Relaxed structures: Ti5Ni4P4

One point defect at a time was put into Ti5Ni4P4: Ni-on-P antisite; Ti vacancy (4-fold site); Ti vacancy (11-fold site). The perfect cell has 26 atoms. Its lattice was held, and the atoms relaxed.

Ti5Ni4P4 (P-1), relaxed in r2SCAN:
{"group": "P-1", "cell": {"a": 3.486, "b": 7.104, "c": 7.104, "alpha": 86.55, "beta": 75.79, "gamma": 75.79}, "sites": [["Ni", "2i", 0.1082, 0.3082, 0.4756], ["Ni", "2i", 0.4163, 0.4756, 0.6918], ["P", "2i", 0.059, 0.6891, 0.193], ["P", "2i", 0.2519, 0.807, 0.6891], ["Ti", "1a", 0, 0, 0], ["Ti", "2i", 0.2998, 0.3281, 0.0725], ["Ti", "2i", 0.3723, 0.9276, 0.3281]]}

Ti5Ni4P4 (started in P-1), relaxed in PBEsol (doubtful: it relaxed to a cell whose proportions differ from the given one's by over 8%):
{"group": "I4/m", "cell": {"a": 9.68, "c": 3.467}, "sites": [["Ni", "8h", 0.0833, 0.3918, 0.5], ["P", "8h", 0.0592, 0.2511, 0], ["Ti", "2a", 0, 0, 0], ["Ti", "8h", 0.1278, 0.7997, 0.5]]}

A neutral Ni-on-P antisite in Ti5Ni4P4 (P-1), 26-atom cell, relaxed in r2SCAN:
26
Lattice="0 0 6.973 -4.8694 -4.8694 -1.7432 4.8694 -4.8694 -1.7432" pbc="T T T"
Ti 1.227 -7.783 -1.72
Ni -0.82 -5.901 -1.738
P 2.41 -5.448 -1.748
P -0.577 -7.291 0
Ti -2.881 -6.091 -0.008
Ni 1.047 -5.667 0.005
Ni -1.017 -4.063 0.038
Ti 2.914 -3.639 -0.001
P 0.589 -2.437 -0.004
Ti 1.233 -7.778 1.72
Ni -0.805 -5.931 1.741
P 2.42 -5.451 1.749
P -2.419 -4.29 1.745
Ni 0.849 -3.802 1.74
Ti -1.235 -1.964 1.749
P -0.572 -7.291 3.488
Ti -2.876 -6.107 3.489
Ni 1.037 -5.682 3.482
Ni -1.013 -4.063 3.45
Ti 2.919 -3.628 3.49
P 0.6 -2.446 3.49
Ti 0.001 -0.004 3.489
Ti 4.859 -4.863 5.226
Ni -2.54 -4.268 5.227
Ni 0.773 -3.837 5.231
Ti -1.256 -2.008 5.222

A neutral Ni-on-P antisite in Ti5Ni4P4 (P-1), 26-atom cell, relaxed in PBEsol (doubtful: it relaxed to a cell whose proportions differ from the given one's by over 8%):
26
Lattice="0 0 6.933 -4.8402 -4.8402 -1.7333 4.8402 -4.8402 -1.7333" pbc="T T T"
Ti 1.218 -7.733 -1.704
Ni -0.815 -5.867 -1.729
P 2.404 -5.418 -1.737
P -0.577 -7.256 0
Ti -2.866 -6.061 -0.001
Ni 1.041 -5.63 0.006
Ni -1.012 -4.041 0.034
Ti 2.898 -3.616 -0.003
P 0.589 -2.414 -0.004
Ti 1.225 -7.729 1.703
Ni -0.797 -5.895 1.731
P 2.415 -5.419 1.739
P -2.411 -4.262 1.735
Ni 0.838 -3.78 1.73
Ti -1.229 -1.95 1.738
Ni -1.009 -4.042 3.434
P -0.565 -7.257 3.468
Ti -2.859 -6.076 3.463
Ni 1.033 -5.647 3.462
Ti 2.902 -3.604 3.471
P 0.596 -2.424 3.47
Ti 0.002 -0.003 3.469
Ti 4.831 -4.834 5.196
Ni -2.532 -4.242 5.198
Ni 0.771 -3.812 5.201
Ti -1.25 -1.992 5.194

A neutral Ti vacancy (4-fold site) in Ti5Ni4P4 (P-1), 26-atom cell, relaxed in r2SCAN:
{"group": "P-1", "cell": {"a": 6.973, "b": 7.104, "c": 7.104, "alpha": 86.55, "beta": 75.79, "gamma": 75.79}, "sites": [["Ni", "2i", 0.0539, 0.3098, 0.4747], ["Ni", "2i", 0.2098, 0.475, 0.6904], ["Ni", "2i", 0.2944, 0.5209, 0.3068], ["Ni", "2i", 0.4463, 0.6949, 0.5203], ["P", "2i", 0.0308, 0.6863, 0.1931], ["P", "2i", 0.127, 0.8074, 0.6872], ["P", "2i", 0.3753, 0.1895, 0.311], ["P", "2i", 0.4696, 0.3109, 0.8109], ["Ti", "1d", 0.5, 0, 0], ["Ti", "2i", 0.1465, 0.3237, 0.074], ["Ti", "2i", 0.1831, 0.9257, 0.3235], ["Ti", "2i", 0.3091, 0.0728, 0.6744], ["Ti", "2i", 0.3452, 0.6742, 0.9273]]}

A neutral Ti vacancy (4-fold site) in Ti5Ni4P4 (P-1), 26-atom cell, relaxed in PBEsol (doubtful: it relaxed to a cell whose proportions differ from the given one's by over 8%):
{"group": "P-1", "cell": {"a": 6.933, "b": 7.061, "c": 7.061, "alpha": 86.55, "beta": 75.79, "gamma": 75.79}, "sites": [["Ni", "2i", 0.0535, 0.3095, 0.4743], ["Ni", "2i", 0.2093, 0.4744, 0.6905], ["Ni", "2i", 0.2933, 0.5221, 0.307], ["Ni", "2i", 0.4454, 0.6943, 0.5217], ["P", "2i", 0.0302, 0.6901, 0.1911], ["P", "2i", 0.1253, 0.8094, 0.6909], ["P", "2i", 0.3756, 0.1888, 0.3098], ["P", "2i", 0.4698, 0.3097, 0.8115], ["Ti", "1d", 0.5, 0, 0], ["Ti", "2i", 0.147, 0.3256, 0.0741], ["Ti", "2i", 0.1838, 0.9256, 0.3254], ["Ti", "2i", 0.3102, 0.0729, 0.6735], ["Ti", "2i", 0.3464, 0.6733, 0.9272]]}

A neutral Ti vacancy (11-fold site) in Ti5Ni4P4 (P-1), 26-atom cell, relaxed in r2SCAN:
25
Lattice="0 0 6.973 -4.8694 -4.8694 -1.7432 4.8694 -4.8694 -1.7432" pbc="T T T"
Ti 1.255 -7.765 -1.753
P 2.415 -5.473 -1.764
Ni -0.795 -5.922 -1.74
P -0.563 -7.303 -0.001
Ti -2.893 -6.097 -0.011
Ni 1.042 -5.65 0.007
Ni -1.038 -4.063 0.002
Ti 2.904 -3.632 0.004
P 0.574 -2.447 -0.016
Ti 1.234 -7.789 1.75
Ni -0.815 -5.937 1.74
P -2.414 -4.275 1.746
Ni 0.815 -3.803 1.739
Ti -1.24 -1.956 1.742
P 2.424 -5.484 1.767
P -0.577 -7.301 3.487
Ti -2.897 -6.106 3.498
Ni 1.021 -5.641 3.481
Ni -1.043 -4.047 3.486
Ti 2.889 -3.63 3.484
P 0.578 -2.449 3.499
Ti -0.013 -0.024 3.5
P -2.406 -4.284 5.228
Ni 0.809 -3.813 5.233
Ti -0.02 -0.027 6.958

A neutral Ti vacancy (11-fold site) in Ti5Ni4P4 (P-1), 26-atom cell, relaxed in PBEsol (doubtful: it relaxed to a cell whose proportions differ from the given one's by over 8%):
25
Lattice="0 0 6.933 -4.8402 -4.8402 -1.7333 4.8402 -4.8402 -1.7333" pbc="T T T"
P 2.413 -5.449 -1.759
Ti 1.244 -7.722 -1.739
Ni -0.788 -5.885 -1.729
P -0.563 -7.265 0
Ti -2.88 -6.063 -0.011
Ni 1.041 -5.615 0.008
Ni -1.034 -4.039 0.001
Ti 2.888 -3.609 0.003
P 0.566 -2.425 -0.019
Ti 1.226 -7.742 1.738
Ni -0.807 -5.897 1.729
P -2.409 -4.249 1.735
Ni 0.809 -3.779 1.729
Ti -1.234 -1.943 1.731
P 2.422 -5.458 1.762
P -0.576 -7.264 3.467
Ti -2.879 -6.069 3.478
Ni 1.016 -5.608 3.46
Ni -1.038 -4.025 3.468
Ti 2.874 -3.603 3.464
P 0.57 -2.426 3.483
Ti -0.011 -0.02 3.479
P -2.401 -4.257 5.199
Ni 0.805 -3.794 5.203
Ti -0.017 -0.022 6.918
